Relaxed point defects in NaAl5Ti2O12 (Pbam)

Each is one defect in a periodic cell, named by the atoms that it adds and removes. Nearby atoms may have rearranged, and its site needn't be the most stable one. Unless it was free, the lattice is the bulk crystal's, which may come from another functional.

One interstitial O atom (Al30Na6O73Ti12, charge -2), loosely relaxed in r2SCAN:
121
Lattice="0 0 8.7467 9.0742 0 0 0 15.3525 0" pbc="T T T"
O 3.454 0.794 0.007
Al 6.72 1.322 0.002
Ti 2.485 2.34 0.005
O 8.023 2.48 0.009
O 0.985 3.87 0.007
O 5.452 4.091 0.006
Ti 6.929 5.335 0.008
Al 1.688 5.51 0.006
O 3.439 5.509 0.007
O 8.06 6.882 0.005
Na 4.714 7.721 0.003
O 0.963 8.424 0.005
Ti 2.145 9.805 0.003
O 5.6 9.951 0.002
Al 7.359 9.994 0.004
O 3.591 11.452 0.004
O 8.129 11.594 0.005
O 1.091 13 0.001
Al 2.859 13.061 0.003
O 5.324 14.554 0.006
Na 0.844 15.256 0.049
Al 4.421 4.704 1.449
Al 9.01 7.665 1.441
O 7.862 9.135 1.439
O 5.728 1.393 1.457
O 1.194 1.696 1.474
Al 8.945 3.102 1.468
O 3.274 3.212 1.488
O 7.817 4.593 1.52
O 5.713 6.142 1.515
O 1.167 6.256 1.481
O 3.364 9.269 1.458
O 1.282 10.773 1.45
Al 4.687 10.756 1.452
Al 0.13 12.233 1.487
O 5.818 12.224 1.456
O 3.245 13.921 1.472
Al 4.469 15.344 1.479
O 7.953 13.608 1.642
Na 8.871 0.006 2.893
O 3.539 0.799 2.932
Ti 2.389 2.214 2.925
Al 6.201 2.285 2.879
O 7.979 2.306 2.912
O 0.935 3.829 2.933
O 5.466 3.917 2.92
Al 1.691 5.449 2.923
O 3.453 5.45 2.927
Ti 6.919 5.538 2.922
O 8.082 6.936 2.93
Na 4.505 7.682 2.913
O 0.954 8.45 2.915
Ti 2.106 9.854 2.914
O 5.585 9.911 2.905
Al 7.35 9.889 2.919
O 3.577 11.457 2.915
O 8.13 11.471 2.947
O 1.069 13.006 2.938
Al 2.817 13.083 2.935
Ti 6.6 13.081 2.899
O 5.466 14.557 2.923
O 5.721 1.49 4.38
O 1.154 1.654 4.381
Al 8.902 3.09 4.382
O 3.231 3.187 4.383
O 7.764 4.563 4.381
Al 4.391 4.654 4.379
O 5.683 6.105 4.38
O 1.18 6.247 4.38
Al 9.062 7.682 4.377
O 7.839 9.079 4.373
O 3.354 9.259 4.376
Al 4.647 10.68 4.375
O 1.287 10.785 4.374
O 5.789 12.119 4.371
Al 0.083 12.277 4.378
O 7.861 13.68 4.377
O 3.323 13.909 4.378
Al 4.555 15.35 4.379
O 3.538 0.796 5.825
Ti 2.382 2.206 5.833
O 0.934 3.828 5.829
O 5.464 3.923 5.84
Al 1.691 5.447 5.836
O 3.453 5.451 5.834
Ti 6.918 5.541 5.841
O 8.081 6.94 5.827
Na 4.502 7.68 5.84
O 0.953 8.452 5.839
Ti 2.107 9.854 5.837
O 5.584 9.911 5.845
Al 7.349 9.881 5.831
O 3.578 11.458 5.837
O 8.131 11.46 5.796
O 1.071 12.997 5.817
Al 2.817 13.083 5.821
Ti 6.595 13.071 5.843
O 5.472 14.558 5.834
Al 6.193 2.292 5.879
O 7.973 2.312 5.856
Na 8.782 0.061 6.037
O 7.949 13.574 7.098
O 7.817 4.596 7.242
O 5.712 6.142 7.244
O 5.717 1.401 7.301
O 1.191 1.692 7.295
Al 8.946 3.109 7.299
O 3.272 3.21 7.272
Al 4.419 4.704 7.311
O 1.167 6.256 7.277
Al 9.01 7.665 7.316
O 7.861 9.135 7.315
O 3.364 9.27 7.293
O 1.281 10.769 7.303
Al 4.687 10.756 7.3
Al 0.133 12.224 7.263
O 5.815 12.225 7.298
O 3.251 13.92 7.282
Al 4.47 15.345 7.279
Ti 6.92 13.551 8.742
O 7.721 15.274 8.7

One interstitial O atom (Al30Na6O73Ti12, charge -1, atomic moments summing to 0.9 μB), loosely relaxed in r2SCAN:
121
Lattice="0 0 8.7467 9.0742 0 0 0 15.3525 0" pbc="T T T"
O 3.479 0.799 0.007
Ti 2.496 2.355 0.004
O 8.057 2.396 0.012
O 0.988 3.858 0.007
O 5.46 4.081 0.005
Ti 6.925 5.342 0.008
Al 1.688 5.508 0.008
O 3.441 5.502 0.007
O 8.056 6.89 0.008
Na 4.701 7.699 0.005
O 0.955 8.434 0.01
Ti 2.129 9.811 0.011
O 5.595 9.95 0.008
Al 7.355 9.97 0.011
O 3.586 11.454 0.008
O 8.106 11.597 0.009
O 1.067 13.015 0.01
Al 2.84 13.05 0.008
Ti 6.788 13.363 0.01
O 5.352 14.552 0.004
Na 0.936 15.264 0.026
O 5.795 1.331 1.449
Al 4.43 4.703 1.447
Al 9.006 7.661 1.447
O 5.81 12.229 1.433
O 1.209 1.685 1.474
Al 8.955 3.093 1.468
O 3.286 3.207 1.486
O 7.82 4.573 1.506
O 5.722 6.135 1.519
O 1.167 6.258 1.483
O 7.863 9.142 1.454
O 3.35 9.281 1.466
Al 4.667 10.744 1.458
O 1.269 10.797 1.458
Al 0.116 12.254 1.493
O 3.239 13.922 1.465
Al 4.457 15.347 1.475
O 7.901 13.653 1.617
Na 8.943 0.014 2.903
O 3.552 0.807 2.919
Ti 2.395 2.226 2.926
Al 6.223 2.273 2.868
O 7.999 2.291 2.911
O 0.947 3.825 2.931
O 5.477 3.9 2.911
O 3.461 5.444 2.925
Al 1.698 5.453 2.925
Ti 6.93 5.524 2.921
O 8.08 6.938 2.937
Na 4.503 7.675 2.915
O 0.949 8.461 2.921
Ti 2.091 9.864 2.921
O 5.581 9.936 2.913
Al 7.347 9.901 2.928
O 3.57 11.475 2.917
O 8.107 11.506 2.949
O 1.042 13.044 2.938
Al 2.8 13.094 2.935
Ti 6.591 13.107 2.91
O 5.441 14.54 2.928
Al 4.527 0.016 4.374
O 5.73 1.472 4.367
O 1.166 1.643 4.379
Al 8.915 3.084 4.38
O 3.243 3.185 4.38
O 7.777 4.551 4.38
Al 4.404 4.651 4.378
O 5.695 6.092 4.378
O 1.184 6.253 4.381
Al 9.057 7.683 4.383
O 7.851 9.11 4.387
O 3.341 9.279 4.382
Al 4.629 10.689 4.38
O 1.273 10.814 4.386
O 5.77 12.143 4.378
Al 0.077 12.293 4.387
O 7.833 13.699 4.389
O 3.296 13.923 4.379
O 3.538 0.799 5.825
Ti 2.391 2.224 5.83
O 0.945 3.824 5.83
O 5.474 3.909 5.838
O 3.46 5.444 5.835
Al 1.696 5.452 5.837
Ti 6.929 5.526 5.839
O 8.081 6.938 5.828
Na 4.502 7.673 5.843
O 0.951 8.46 5.845
Ti 2.097 9.859 5.845
O 5.581 9.938 5.85
Al 7.347 9.904 5.843
O 3.573 11.476 5.847
O 8.104 11.517 5.835
O 1.043 13.043 5.834
Al 2.799 13.095 5.826
Ti 6.556 13.094 5.821
O 5.438 14.544 5.831
Na 8.926 0.043 5.922
Al 6.212 2.283 5.859
O 7.991 2.292 5.852
O 7.9 13.653 7.145
O 5.722 6.135 7.241
Al 4.444 0 7.278
O 5.741 1.364 7.272
O 1.209 1.686 7.29
Al 8.955 3.094 7.296
O 3.284 3.207 7.272
O 7.818 4.571 7.256
Al 4.429 4.702 7.311
O 1.166 6.257 7.28
Al 9.007 7.661 7.318
O 7.864 9.142 7.314
O 3.352 9.279 7.298
Al 4.667 10.743 7.307
O 1.273 10.794 7.308
Al 0.131 12.247 7.284
O 5.814 12.229 7.329
O 3.239 13.921 7.296
O 7.779 15.166 8.602
Al 6.725 1.289 8.708

Al in place of one Ti atom (Al61Na12O144Ti23, charge -1), loosely relaxed in r2SCAN:
240
Lattice="-9.0742 0 8.7467 -9.0742 0 -8.7467 0 -15.3525 0" pbc="T T T"
O -7.893 -13.741 -7.288
Al -9.202 -12.303 -7.289
O -10.348 -10.823 -7.29
O -7.871 -9.124 -7.286
Al -8.999 -7.613 -7.33
O -10.271 -6.229 -7.283
O -7.778 -4.518 -7.31
Al -8.929 -3.071 -7.293
O -10.253 -1.617 -7.286
Ti -6.961 -5.466 -5.9
Ti -6.654 -13.161 -5.83
Al -11.912 -13.097 -5.831
O -10.143 -13.082 -5.83
O -8.122 -11.561 -5.83
Ti -11.175 -9.85 -5.836
Al -7.374 -9.928 -5.83
O -10.037 -8.447 -5.839
O -8.092 -6.901 -5.821
Al -10.775 -5.427 -5.829
O -10.025 -3.795 -5.828
O -8.005 -2.267 -5.829
Al -6.237 -2.257 -5.83
Ti -11.487 -2.199 -5.831
Na -9.065 -0.011 -5.833
O -12.422 -13.904 -4.373
O -7.893 -13.741 -4.371
Al -9.203 -12.303 -4.373
O -5.815 -12.205 -4.372
O -10.352 -10.824 -4.372
Al -4.66 -10.721 -4.37
O -12.427 -9.287 -4.374
O -7.881 -9.128 -4.372
Al -9.066 -7.67 -4.382
O -10.266 -6.23 -4.371
O -5.715 -6.063 -4.373
Al -13.489 -4.638 -4.369
O -7.79 -4.52 -4.377
O -12.332 -3.154 -4.372
Al -8.942 -3.053 -4.374
O -10.255 -1.615 -4.368
O -5.728 -1.449 -4.372
Al -13.609 -0.006 -4.374
O -14.589 -14.584 -2.914
O -5.513 -14.58 -2.914
Ti -6.654 -13.16 -2.913
Al -11.912 -13.1 -2.916
O -10.144 -13.082 -2.915
O -8.123 -11.56 -2.914
O -12.661 -11.471 -2.916
O -3.586 -11.468 -2.914
O -14.68 -9.952 -2.919
Ti -11.19 -9.863 -2.92
Al -7.372 -9.929 -2.915
O -5.604 -9.946 -2.914
O -10.048 -8.448 -2.915
Na -13.639 -7.667 -2.905
Na -4.533 -7.666 -2.922
O -8.096 -6.907 -2.916
Ti -6.951 -5.484 -2.947
O -12.543 -5.412 -2.913
Al -10.777 -5.428 -2.915
O -3.467 -5.405 -2.919
O -14.556 -3.88 -2.922
O -5.484 -3.881 -2.912
O -10.027 -3.796 -2.913
O -8.007 -2.268 -2.914
Al -6.239 -2.256 -2.915
Ti -11.498 -2.206 -2.913
O -12.636 -0.777 -2.914
O -3.558 -0.774 -2.916
Na -9.077 -0.006 -2.915
O -12.422 -13.906 -1.458
O -3.346 -13.902 -1.458
O -7.896 -13.74 -1.456
Al -9.206 -12.301 -1.457
O -14.889 -12.207 -1.459
O -5.817 -12.202 -1.457
O -10.36 -10.824 -1.456
Al -13.739 -10.723 -1.459
Al -4.657 -10.719 -1.456
O -12.434 -9.29 -1.458
O -3.349 -9.284 -1.456
O -7.884 -9.129 -1.457
Al -9.068 -7.672 -1.459
O -10.264 -6.23 -1.457
O -5.714 -6.061 -1.457
Al -13.505 -4.655 -1.453
Al -4.406 -4.635 -1.458
O -7.786 -4.528 -1.46
O -12.344 -3.157 -1.453
Al -8.942 -3.056 -1.457
O -3.257 -3.149 -1.46
O -10.256 -1.621 -1.457
O -14.801 -1.46 -1.452
O -5.728 -1.449 -1.457
Al -13.612 -0.01 -1.456
Al -4.531 -0.005 -1.457
O -14.809 -6.052 -1.44
O -14.591 -14.584 0
O -5.513 -14.58 0
Ti -15.73 -13.16 0
Ti -6.654 -13.16 0
Al -11.913 -13.101 0
O -10.145 -13.083 0
Al -2.837 -13.095 0
O -1.068 -13.081 0
O -17.194 -11.559 0
O -8.124 -11.56 0
O -12.662 -11.471 0
O -3.584 -11.465 0
O -14.681 -9.954 0
Al -16.449 -9.922 0
Ti -11.199 -9.856 0
Al -7.371 -9.929 0
O -5.603 -9.943 0
Ti -2.095 -9.846 0
O -10.05 -8.448 0
O -0.951 -8.442 0
Na -13.729 -7.652 0
Na -4.519 -7.661 0
O -17.138 -6.851 0
O -8.095 -6.908 0
Ti -6.952 -5.484 0
Al -16 -5.427 0
O -12.543 -5.409 0
Al -10.778 -5.429 0
O -3.458 -5.402 0
Al -1.686 -5.43 0
O -14.609 -3.923 0
O -5.483 -3.882 0
O -10.027 -3.798 0
O -0.955 -3.792 0
O -17.087 -2.255 0
Al -15.322 -2.278 0
O -8.006 -2.27 0
Al -6.237 -2.256 0
Ti -11.499 -2.207 0
Ti -2.411 -2.2 0
O -12.633 -0.775 0
O -3.557 -0.774 0
Na -18.135 -0.013 0
Na -9.08 -0.006 0
O -14.809 -6.052 1.44
O -12.422 -13.906 1.458
O -3.346 -13.902 1.457
O -7.896 -13.74 1.456
Al -9.206 -12.301 1.457
O -14.889 -12.207 1.459
O -5.817 -12.202 1.457
O -10.36 -10.824 1.456
Al -13.739 -10.723 1.459
Al -4.657 -10.719 1.456
O -12.434 -9.29 1.458
O -3.349 -9.284 1.456
O -7.884 -9.129 1.457
Al -9.068 -7.672 1.459
O -10.264 -6.23 1.457
O -5.714 -6.061 1.458
Al -13.505 -4.655 1.453
Al -4.406 -4.635 1.458
O -7.786 -4.527 1.46
O -12.344 -3.157 1.453
Al -8.942 -3.056 1.457
O -3.257 -3.149 1.459
O -10.256 -1.621 1.457
O -14.801 -1.46 1.452
O -5.728 -1.449 1.457
Al -13.612 -0.01 1.456
Al -4.531 -0.005 1.457
O -14.589 -14.584 2.914
O -5.513 -14.58 2.914
Ti -6.654 -13.16 2.913
Al -11.912 -13.1 2.915
O -10.144 -13.082 2.915
O -8.123 -11.56 2.914
O -12.661 -11.471 2.916
O -3.586 -11.468 2.914
O -14.68 -9.952 2.919
Ti -11.19 -9.863 2.919
Al -7.372 -9.929 2.915
O -5.604 -9.946 2.914
O -10.048 -8.448 2.915
Na -13.639 -7.667 2.904
Na -4.532 -7.666 2.922
O -8.097 -6.907 2.916
Ti -6.951 -5.485 2.947
O -12.543 -5.412 2.913
Al -10.777 -5.428 2.914
O -3.467 -5.405 2.919
O -14.556 -3.88 2.923
O -5.484 -3.881 2.913
O -10.027 -3.796 2.913
O -8.007 -2.268 2.914
Al -6.239 -2.256 2.915
Ti -11.498 -2.206 2.913
O -12.636 -0.777 2.914
O -3.558 -0.775 2.916
Na -9.077 -0.006 2.915
O -12.422 -13.904 4.373
O -7.893 -13.741 4.371
Al -9.203 -12.303 4.373
O -5.815 -12.205 4.372
O -10.352 -10.824 4.372
Al -4.66 -10.721 4.37
O -12.427 -9.287 4.374
O -7.881 -9.128 4.372
Al -9.066 -7.67 4.382
O -10.266 -6.23 4.371
O -5.715 -6.063 4.373
Al -13.489 -4.638 4.369
O -7.79 -4.52 4.376
O -12.332 -3.154 4.372
Al -8.942 -3.053 4.374
O -10.255 -1.615 4.368
O -5.728 -1.449 4.372
Al -13.609 -0.006 4.374
Ti -6.654 -13.161 5.83
Al -11.912 -13.097 5.831
O -10.143 -13.082 5.83
O -8.122 -11.561 5.83
Al -7.375 -9.928 5.83
Ti -11.175 -9.85 5.835
O -10.037 -8.447 5.839
O -8.092 -6.901 5.821
Al -10.775 -5.427 5.829
O -10.025 -3.795 5.828
O -8.005 -2.267 5.829
Al -6.237 -2.257 5.83
Ti -11.487 -2.199 5.831
Na -9.065 -0.011 5.833
Ti -6.962 -5.466 5.899
O -7.893 -13.741 7.288
Al -9.202 -12.303 7.289
O -10.348 -10.823 7.29
O -7.871 -9.124 7.286
Al -8.998 -7.613 7.33
O -10.271 -6.229 7.283
O -7.778 -4.517 7.31
Al -8.929 -3.071 7.293
O -10.253 -1.617 7.286

One Na vacancy (Al60Na11O144Ti24, charge -1), relaxed in r2SCAN:
239
Lattice="-9.0742 0 8.7467 -9.0742 0 -8.7467 0 -15.3525 0" pbc="T T T"
O -7.867 -13.674 -7.285
Al -9.2 -12.286 -7.308
O -10.344 -10.794 -7.291
O -7.876 -9.114 -7.297
Al -9.074 -7.676 -7.297
O -10.272 -6.239 -7.297
O -7.804 -4.558 -7.291
Al -8.948 -3.067 -7.308
O -10.282 -1.679 -7.285
Na -9.075 0 -6.276
O -10.141 -13.065 -5.852
O -8.007 -2.288 -5.852
Al -11.907 -13.098 -5.844
Ti -6.641 -13.137 -5.849
O -8.121 -11.538 -5.831
Ti -11.193 -9.863 -5.841
Al -7.369 -9.917 -5.838
O -10.05 -8.444 -5.836
O -8.098 -6.909 -5.836
Ti -6.956 -5.489 -5.841
Al -10.78 -5.436 -5.838
O -10.027 -3.814 -5.831
Al -6.241 -2.255 -5.844
Ti -11.507 -2.215 -5.849
O -12.42 -13.901 -4.387
O -7.882 -13.722 -4.389
Al -9.197 -12.304 -4.392
O -5.808 -12.189 -4.373
O -10.352 -10.819 -4.383
Al -4.663 -10.717 -4.38
O -12.432 -9.282 -4.382
O -7.879 -9.119 -4.377
Al -9.074 -7.676 -4.378
O -10.269 -6.234 -4.377
O -5.716 -6.071 -4.382
Al -13.485 -4.636 -4.38
O -7.796 -4.533 -4.383
O -12.34 -3.163 -4.373
Al -8.951 -3.048 -4.392
O -10.266 -1.631 -4.389
O -5.728 -1.452 -4.387
Na -9.074 0 -3.047
O -14.584 -14.573 -2.925
O -5.514 -14.581 -2.924
Ti -6.657 -13.161 -2.934
Al -11.91 -13.098 -2.928
O -10.143 -13.076 -2.932
O -8.124 -11.555 -2.921
O -12.656 -11.465 -2.928
O -3.582 -11.464 -2.921
O -14.676 -9.936 -2.927
Ti -11.191 -9.871 -2.927
Al -7.372 -9.929 -2.923
O -5.604 -9.94 -2.922
O -10.05 -8.449 -2.921
Na -13.606 -7.676 -2.938
Na -4.542 -7.677 -2.938
O -8.099 -6.904 -2.921
Ti -6.958 -5.482 -2.927
O -12.544 -5.413 -2.922
Al -10.777 -5.424 -2.923
O -3.472 -5.417 -2.927
O -14.566 -3.888 -2.921
O -5.493 -3.888 -2.928
O -10.024 -3.798 -2.921
O -8.005 -2.277 -2.932
Al -6.238 -2.254 -2.928
Ti -11.491 -2.192 -2.934
O -12.635 -0.771 -2.924
O -3.564 -0.78 -2.925
Al -13.614 -15.348 -1.467
O -12.418 -13.901 -1.469
O -3.348 -13.904 -1.466
O -7.893 -13.736 -1.47
Al -9.202 -12.309 -1.47
O -14.876 -12.189 -1.463
O -5.819 -12.2 -1.467
O -10.353 -10.825 -1.469
Al -13.738 -10.719 -1.467
Al -4.665 -10.724 -1.465
O -12.428 -9.285 -1.468
O -3.36 -9.281 -1.468
O -7.883 -9.125 -1.465
Al -9.074 -7.676 -1.465
O -10.266 -6.227 -1.465
O -14.788 -6.072 -1.468
O -5.72 -6.067 -1.468
Al -13.483 -4.629 -1.465
Al -4.41 -4.633 -1.467
O -7.795 -4.528 -1.468
O -12.329 -3.153 -1.467
O -3.273 -3.164 -1.463
Al -8.946 -3.044 -1.47
O -10.256 -1.616 -1.47
O -5.731 -1.452 -1.469
O -14.8 -1.449 -1.465
Al -4.534 -0.005 -1.467
O -14.584 -14.574 -0.009
O -5.516 -14.584 -0.009
Ti -15.758 -13.178 -0.01
Ti -6.654 -13.16 -0.009
Al -11.913 -13.098 -0.009
O -10.146 -13.078 -0.009
Al -2.826 -13.104 -0.008
O -1.078 -13.001 -0.008
O -8.124 -11.56 -0.01
O -17.188 -11.533 -0.008
O -12.653 -11.463 -0.009
O -3.585 -11.466 -0.01
Al -16.437 -9.915 -0.009
O -14.671 -9.928 -0.01
Ti -11.191 -9.871 -0.01
Al -7.373 -9.932 -0.008
O -5.606 -9.944 -0.009
Ti -2.118 -9.866 -0.01
O -10.051 -8.449 -0.009
O -0.977 -8.445 -0.009
Na -13.606 -7.675 -0.023
Na -4.543 -7.678 -0.023
O -17.171 -6.908 -0.009
O -8.097 -6.904 -0.009
Ti -16.03 -5.486 -0.01
Ti -6.957 -5.481 -0.01
O -12.542 -5.408 -0.009
Al -10.775 -5.42 -0.009
O -3.478 -5.425 -0.01
Al -1.712 -5.438 -0.009
O -14.564 -3.887 -0.01
O -5.495 -3.89 -0.009
O -10.024 -3.793 -0.01
O -0.96 -3.819 -0.008
O -17.07 -2.352 -0.008
O -8.002 -2.275 -0.009
Al -6.235 -2.255 -0.009
Al -15.322 -2.248 -0.008
Ti -11.495 -2.193 -0.008
Ti -2.391 -2.175 -0.009
O -12.633 -0.769 -0.009
O -3.564 -0.778 -0.009
Na -9.074 0 -0.018
Al -13.614 -15.348 1.449
O -3.348 -13.905 1.449
O -7.892 -13.737 1.449
O -14.876 -12.189 1.445
O -5.818 -12.199 1.446
O -10.353 -10.825 1.448
Al -13.738 -10.719 1.447
Al -4.665 -10.723 1.446
O -12.427 -9.286 1.448
O -3.359 -9.28 1.447
O -7.883 -9.124 1.447
Al -9.074 -7.676 1.447
O -10.266 -6.228 1.447
O -14.789 -6.073 1.447
O -5.721 -6.067 1.448
Al -13.484 -4.63 1.446
Al -4.41 -4.633 1.447
O -7.795 -4.528 1.448
O -12.33 -3.153 1.446
O -3.272 -3.163 1.445
O -10.256 -1.616 1.449
O -14.8 -1.448 1.449
Al -4.534 -0.005 1.449
O -12.418 -13.899 1.451
Al -9.201 -12.309 1.451
Al -8.948 -3.043 1.451
O -5.73 -1.453 1.451
O -14.583 -14.572 2.908
O -5.514 -14.582 2.907
Ti -6.658 -13.161 2.912
Al -11.911 -13.098 2.911
O -10.144 -13.074 2.914
O -8.124 -11.555 2.904
O -12.656 -11.464 2.909
O -3.582 -11.464 2.902
O -14.675 -9.935 2.908
Ti -11.19 -9.871 2.908
Al -7.372 -9.929 2.905
O -5.604 -9.94 2.903
O -10.049 -8.449 2.903
Na -13.606 -7.677 2.891
Na -4.542 -7.676 2.891
O -8.099 -6.903 2.903
Ti -6.959 -5.481 2.908
O -12.544 -5.413 2.903
Al -10.776 -5.424 2.905
O -3.473 -5.417 2.908
O -14.566 -3.889 2.902
O -5.492 -3.889 2.909
O -10.024 -3.798 2.903
O -8.005 -2.278 2.914
Al -6.238 -2.255 2.911
Ti -11.491 -2.192 2.913
O -12.634 -0.77 2.907
O -3.565 -0.781 2.908
Na -9.075 0 3.016
O -12.421 -13.9 4.369
O -7.884 -13.723 4.369
Al -9.198 -12.305 4.374
O -5.81 -12.19 4.354
O -10.352 -10.819 4.365
Al -4.664 -10.717 4.361
O -12.431 -9.282 4.361
O -7.88 -9.119 4.36
Al -9.074 -7.676 4.361
O -10.268 -6.234 4.36
O -5.717 -6.071 4.361
Al -13.485 -4.636 4.361
O -7.797 -4.534 4.365
O -12.339 -3.162 4.354
Al -8.951 -3.048 4.373
O -10.265 -1.629 4.369
O -5.728 -1.453 4.37
Al -13.611 0 4.365
Al -4.537 0 4.365
Al -11.907 -13.098 5.827
O -10.141 -13.064 5.834
Ti -6.643 -13.138 5.833
O -8.122 -11.539 5.814
Ti -11.192 -9.863 5.822
Al -7.37 -9.917 5.82
O -10.05 -8.444 5.818
O -8.098 -6.909 5.818
Ti -6.956 -5.489 5.822
Al -10.779 -5.435 5.82
O -10.026 -3.814 5.814
O -8.007 -2.289 5.834
Al -6.241 -2.255 5.827
Ti -11.506 -2.214 5.834
Na -9.074 0 6.241
O -7.868 -13.676 7.268
Al -9.201 -12.287 7.291
O -10.345 -10.795 7.273
O -7.876 -9.114 7.279
Al -9.074 -7.676 7.279
O -10.272 -6.239 7.279
O -7.804 -4.558 7.273
Al -8.948 -3.066 7.291
O -10.28 -1.677 7.268
